Relaxed structures from a DFT study of BH adsorbed on Mo(110) precovered with 10.7 F per nm²

They can include metastable forms and reference structures, such as a clean host or a free molecule. Learned potentials proposed many of the starting structures, and made any amorphous part.

A slab (BF12HMo64), relaxed in rev-vdW-DF2 with the first 32 atoms held:
78
Lattice="10.9074 0 0 -3.6358 10.2836 0 0 0 22.5" pbc="T T F"
Mo 0 0 6
Mo 2.727 0 6
Mo 5.454 0 6
Mo 8.181 0 6
Mo -0.909 2.571 6
Mo 1.818 2.571 6
Mo 4.545 2.571 6
Mo 7.272 2.571 6
Mo -1.818 5.142 6
Mo 0.909 5.142 6
Mo 3.636 5.142 6
Mo 6.363 5.142 6
Mo -2.727 7.713 6
Mo 0 7.713 6
Mo 2.727 7.713 6
Mo 5.454 7.713 6
Mo 0.909 1.285 8.226
Mo 3.636 1.285 8.226
Mo 6.363 1.285 8.226
Mo 9.089 1.285 8.226
Mo 0 3.856 8.226
Mo 2.727 3.856 8.226
Mo 5.454 3.856 8.226
Mo 8.181 3.856 8.226
Mo -0.909 6.427 8.226
Mo 1.818 6.427 8.226
Mo 4.545 6.427 8.226
Mo 7.272 6.427 8.226
Mo -1.818 8.998 8.226
Mo 0.909 8.998 8.226
Mo 3.636 8.998 8.226
Mo 6.363 8.998 8.226
Mo 4.568 2.561 10.432
Mo 7.29 2.565 10.44
Mo 6.378 5.149 10.431
Mo -0.916 10.263 10.391
Mo -0.892 2.55 10.49
Mo 1.827 2.566 10.47
Mo -1.805 5.133 10.472
Mo 0.924 5.125 10.475
Mo 3.646 5.146 10.502
Mo -2.719 7.712 10.492
Mo 0.008 7.703 10.489
Mo 2.727 7.704 10.489
Mo 5.447 7.714 10.459
Mo -3.624 10.281 10.462
Mo 1.866 10.26 10.466
Mo 4.548 10.27 10.478
Mo 3.729 1.195 12.567
Mo 9.143 1.331 12.575
Mo 5.585 3.803 12.602
Mo 8.257 3.807 12.605
Mo 1.839 6.285 12.646
Mo 4.545 6.383 12.598
Mo 7.28 6.362 12.644
Mo 0.877 8.951 12.598
Mo -1.748 9.079 12.621
Mo 1.152 1.256 12.656
Mo 6.324 1.303 12.687
Mo 0.098 3.902 12.697
Mo -0.9 6.301 12.677
Mo 6.272 8.886 12.665
Mo 2.885 3.644 12.763
Mo 3.742 9.092 12.781
F 10.45 0.416 13.982
F 2.162 8.067 14.027
F 7.696 8.129 14.028
B 4.611 2.475 14.064
F 9.429 2.914 14.109
F 3.111 5.434 14.097
F 5.78 5.528 14.099
F 8.496 5.518 14.144
F -0.575 8.128 14.093
F 1.258 2.923 14.182
F 0.368 5.554 14.204
F 6.945 0.197 14.33
F 5.029 8.517 14.344
H 4.713 2.631 15.255

A slab (BF12HMo64), relaxed in rev-vdW-DF2 with the first 32 atoms held:
78
Lattice="10.9074 0 0 -3.6358 10.2836 0 0 0 22.5" pbc="T T F"
Mo 0 0 6
Mo 2.727 0 6
Mo 5.454 0 6
Mo 8.181 0 6
Mo -0.909 2.571 6
Mo 1.818 2.571 6
Mo 4.545 2.571 6
Mo 7.272 2.571 6
Mo -1.818 5.142 6
Mo 0.909 5.142 6
Mo 3.636 5.142 6
Mo 6.363 5.142 6
Mo -2.727 7.713 6
Mo 0 7.713 6
Mo 2.727 7.713 6
Mo 5.454 7.713 6
Mo 0.909 1.285 8.226
Mo 3.636 1.285 8.226
Mo 6.363 1.285 8.226
Mo 9.089 1.285 8.226
Mo 0 3.856 8.226
Mo 2.727 3.856 8.226
Mo 5.454 3.856 8.226
Mo 8.181 3.856 8.226
Mo -0.909 6.427 8.226
Mo 1.818 6.427 8.226
Mo 4.545 6.427 8.226
Mo 7.272 6.427 8.226
Mo -1.818 8.998 8.226
Mo 0.909 8.998 8.226
Mo 3.636 8.998 8.226
Mo 6.363 8.998 8.226
Mo 4.556 2.563 10.415
Mo 6.371 5.164 10.42
Mo -0.908 10.258 10.429
Mo 10.903 -0.001 10.453
Mo 1.825 2.542 10.502
Mo -0.885 2.566 10.47
Mo 7.3 2.554 10.467
Mo -1.815 5.148 10.47
Mo 0.939 5.122 10.456
Mo 3.664 5.126 10.464
Mo -0.009 7.703 10.457
Mo 2.75 7.705 10.466
Mo 5.452 7.712 10.492
Mo 8.179 7.71 10.508
Mo 1.838 10.267 10.465
Mo 4.555 10.277 10.496
Mo 1.793 6.357 12.549
Mo 3.712 1.179 12.614
Mo 6.297 1.383 12.64
Mo 5.572 3.837 12.638
Mo 0.038 3.868 12.617
Mo 8.241 3.854 12.585
Mo 7.22 6.307 12.638
Mo -1.756 9.068 12.624
Mo 0.963 1.234 12.653
Mo 9.19 1.277 12.693
Mo 2.92 3.786 12.716
Mo -0.714 6.324 12.662
Mo 4.555 6.328 12.681
Mo 0.989 8.915 12.657
Mo 3.556 8.903 12.677
Mo 6.455 9.081 12.659
F 7.668 8.036 14.018
F 7.578 0.531 14.053
B 4.632 2.506 14.067
F 1.302 3.02 14.069
F 9.371 2.975 14.136
F 2.948 5.569 14.145
F 8.607 5.571 14.067
F -0.578 8.09 14.083
F 4.95 8.106 14.056
F 2.232 0.49 14.178
F 5.739 5.45 14.206
F 10.186 0.276 14.267
F 2.228 8.739 14.331
H 4.535 2.508 15.268

A slab (BF12HMo64), relaxed in rev-vdW-DF2 with the first 32 atoms held:
78
Lattice="10.9074 0 0 -3.6358 10.2836 0 0 0 22.5" pbc="T T F"
Mo 0 0 6
Mo 2.727 0 6
Mo 5.454 0 6
Mo 8.181 0 6
Mo -0.909 2.571 6
Mo 1.818 2.571 6
Mo 4.545 2.571 6
Mo 7.272 2.571 6
Mo -1.818 5.142 6
Mo 0.909 5.142 6
Mo 3.636 5.142 6
Mo 6.363 5.142 6
Mo -2.727 7.713 6
Mo 0 7.713 6
Mo 2.727 7.713 6
Mo 5.454 7.713 6
Mo 0.909 1.285 8.226
Mo 3.636 1.285 8.226
Mo 6.363 1.285 8.226
Mo 9.089 1.285 8.226
Mo 0 3.856 8.226
Mo 2.727 3.856 8.226
Mo 5.454 3.856 8.226
Mo 8.181 3.856 8.226
Mo -0.909 6.427 8.226
Mo 1.818 6.427 8.226
Mo 4.545 6.427 8.226
Mo 7.272 6.427 8.226
Mo -1.818 8.998 8.226
Mo 0.909 8.998 8.226
Mo 3.636 8.998 8.226
Mo 6.363 8.998 8.226
Mo 4.557 2.565 10.415
Mo 6.386 5.152 10.426
Mo -0.92 10.26 10.429
Mo 0 0.001 10.496
Mo 1.846 2.546 10.462
Mo -0.889 2.56 10.462
Mo 7.296 2.562 10.461
Mo 0.936 5.125 10.456
Mo 3.668 5.143 10.491
Mo -1.815 5.152 10.456
Mo -2.728 7.716 10.507
Mo -0.015 7.71 10.462
Mo 2.733 7.707 10.464
Mo 5.449 7.725 10.457
Mo 1.846 10.26 10.475
Mo 4.555 10.276 10.502
Mo 0.053 3.896 12.548
Mo 1.792 6.358 12.543
Mo 3.701 1.168 12.637
Mo 6.27 1.365 12.629
Mo 5.577 3.826 12.618
Mo 4.56 6.401 12.631
Mo 7.204 6.357 12.63
Mo -1.719 9.074 12.637
Mo 1.013 1.316 12.681
Mo 9.158 1.4 12.678
Mo 2.852 3.678 12.727
Mo 8.282 3.823 12.651
Mo -0.763 6.292 12.651
Mo 0.964 8.945 12.653
Mo 3.633 8.876 12.741
Mo 6.309 8.877 12.67
F 10.397 0.367 14.045
F 7.561 0.495 14.012
F 3.004 5.499 14.046
F 7.712 8.094 14.028
B 4.624 2.509 14.067
F 1.189 3.074 14.149
F 8.523 5.561 14.08
F -0.547 8.04 14.076
F 2.236 0.476 14.199
F 5.704 5.471 14.164
F 8.94 2.753 14.32
F 5 8.444 14.302
F 2.207 8.708 14.308
H 4.594 2.594 15.269

A slab (BF12HMo64), relaxed in rev-vdW-DF2 with the first 32 atoms held:
78
Lattice="10.9074 0 0 -3.6358 10.2836 0 0 0 22.5" pbc="T T F"
Mo 0 0 6
Mo 2.727 0 6
Mo 5.454 0 6
Mo 8.181 0 6
Mo -0.909 2.571 6
Mo 1.818 2.571 6
Mo 4.545 2.571 6
Mo 7.272 2.571 6
Mo -1.818 5.142 6
Mo 0.909 5.142 6
Mo 3.636 5.142 6
Mo 6.363 5.142 6
Mo -2.727 7.713 6
Mo 0 7.713 6
Mo 2.727 7.713 6
Mo 5.454 7.713 6
Mo 0.909 1.285 8.226
Mo 3.636 1.285 8.226
Mo 6.363 1.285 8.226
Mo 9.089 1.285 8.226
Mo 0 3.856 8.226
Mo 2.727 3.856 8.226
Mo 5.454 3.856 8.226
Mo 8.181 3.856 8.226
Mo -0.909 6.427 8.226
Mo 1.818 6.427 8.226
Mo 4.545 6.427 8.226
Mo 7.272 6.427 8.226
Mo -1.818 8.998 8.226
Mo 0.909 8.998 8.226
Mo 3.636 8.998 8.226
Mo 6.363 8.998 8.226
Mo 5.445 0.016 10.446
Mo -0.891 2.556 10.428
Mo 3.656 5.129 10.426
Mo 0.924 5.173 10.424
Mo 4.53 10.277 10.431
Mo 7.27 10.278 10.45
Mo 2.721 0.003 10.459
Mo 1.854 2.532 10.473
Mo 4.577 2.544 10.512
Mo 7.28 2.562 10.499
Mo -1.804 5.139 10.476
Mo 6.397 5.136 10.475
Mo -2.704 7.703 10.5
Mo 0.008 7.717 10.499
Mo 2.739 7.708 10.472
Mo 5.467 7.692 10.473
Mo 2.785 3.896 12.533
Mo 9.156 1.197 12.633
Mo 0.133 3.805 12.619
Mo 5.565 3.959 12.643
Mo 1.966 6.242 12.646
Mo 4.553 6.405 12.625
Mo 6.399 8.927 12.581
Mo -1.862 8.977 12.588
Mo 0.891 9.008 12.601
Mo 3.622 9.063 12.606
Mo 6.337 1.163 12.738
Mo 0.882 1.335 12.699
Mo 8.422 3.772 12.722
Mo -0.952 6.268 12.696
Mo 7.31 6.289 12.722
Mo 3.634 1.119 12.781
F 6.821 3.011 14.042
F 3.99 3.141 14.031
F 2.115 8.046 14.034
F -0.558 8.09 14.015
F 4.855 8.14 14.045
B -0.79 2.502 14.082
F 0.432 5.536 14.125
F 7.637 8.111 14.092
F 7.746 0.491 14.186
F 5.731 5.604 14.197
F 2.189 1.039 14.323
F 8.517 5.476 14.262
F 5.029 0.844 14.365
H -0.866 2.531 15.284

A slab (F12Mo64), relaxed in rev-vdW-DF2 with the first 32 atoms held:
76
Lattice="10.9074 0 0 -3.6358 10.2836 0 0 0 22.5" pbc="T T F"
Mo 0 0 6
Mo 2.727 0 6
Mo 5.454 0 6
Mo 8.181 0 6
Mo -0.909 2.571 6
Mo 1.818 2.571 6
Mo 4.545 2.571 6
Mo 7.272 2.571 6
Mo -1.818 5.142 6
Mo 0.909 5.142 6
Mo 3.636 5.142 6
Mo 6.363 5.142 6
Mo -2.727 7.713 6
Mo 0 7.713 6
Mo 2.727 7.713 6
Mo 5.454 7.713 6
Mo 0.909 1.285 8.226
Mo 3.636 1.285 8.226
Mo 6.363 1.285 8.226
Mo 9.089 1.285 8.226
Mo 0 3.856 8.226
Mo 2.727 3.856 8.226
Mo 5.454 3.856 8.226
Mo 8.181 3.856 8.226
Mo -0.909 6.427 8.226
Mo 1.818 6.427 8.226
Mo 4.545 6.427 8.226
Mo 7.272 6.427 8.226
Mo -1.818 8.998 8.226
Mo 0.909 8.998 8.226
Mo 3.636 8.998 8.226
Mo 6.363 8.998 8.226
Mo 4.56 2.556 10.404
Mo 1.844 2.549 10.457
Mo -0.893 2.562 10.465
Mo 7.29 2.56 10.464
Mo -1.819 5.145 10.459
Mo 0.926 5.132 10.451
Mo 3.666 5.126 10.485
Mo 6.366 5.131 10.46
Mo -0.011 7.718 10.468
Mo 2.752 7.699 10.477
Mo 5.447 7.718 10.453
Mo 8.176 7.716 10.512
Mo -3.633 10.28 10.493
Mo -0.906 10.279 10.458
Mo 1.846 10.263 10.465
Mo 4.561 10.275 10.493
Mo 0.032 3.899 12.547
Mo 1.793 6.372 12.532
Mo 3.748 1.205 12.629
Mo 6.28 1.34 12.58
Mo 2.817 3.712 12.609
Mo 5.544 3.779 12.639
Mo 7.262 6.411 12.589
Mo -1.73 9.063 12.649
Mo 1.006 1.296 12.676
Mo 9.194 1.395 12.667
Mo 8.229 3.836 12.657
Mo -0.729 6.303 12.661
Mo 4.641 6.394 12.726
Mo 3.622 8.867 12.707
Mo 6.325 8.9 12.654
Mo 0.947 8.97 12.653
F 7.559 0.457 13.985
F 2.979 5.492 14.027
F 10.375 0.344 14.075
F 1.213 3.089 14.115
F 8.503 5.566 14.077
F -0.553 8.056 14.094
F 7.684 8.105 14.05
F 2.313 0.59 14.203
F 4.895 8.144 14.246
F 8.955 2.76 14.299
F 5.488 5.142 14.261
F 2.2 8.653 14.288
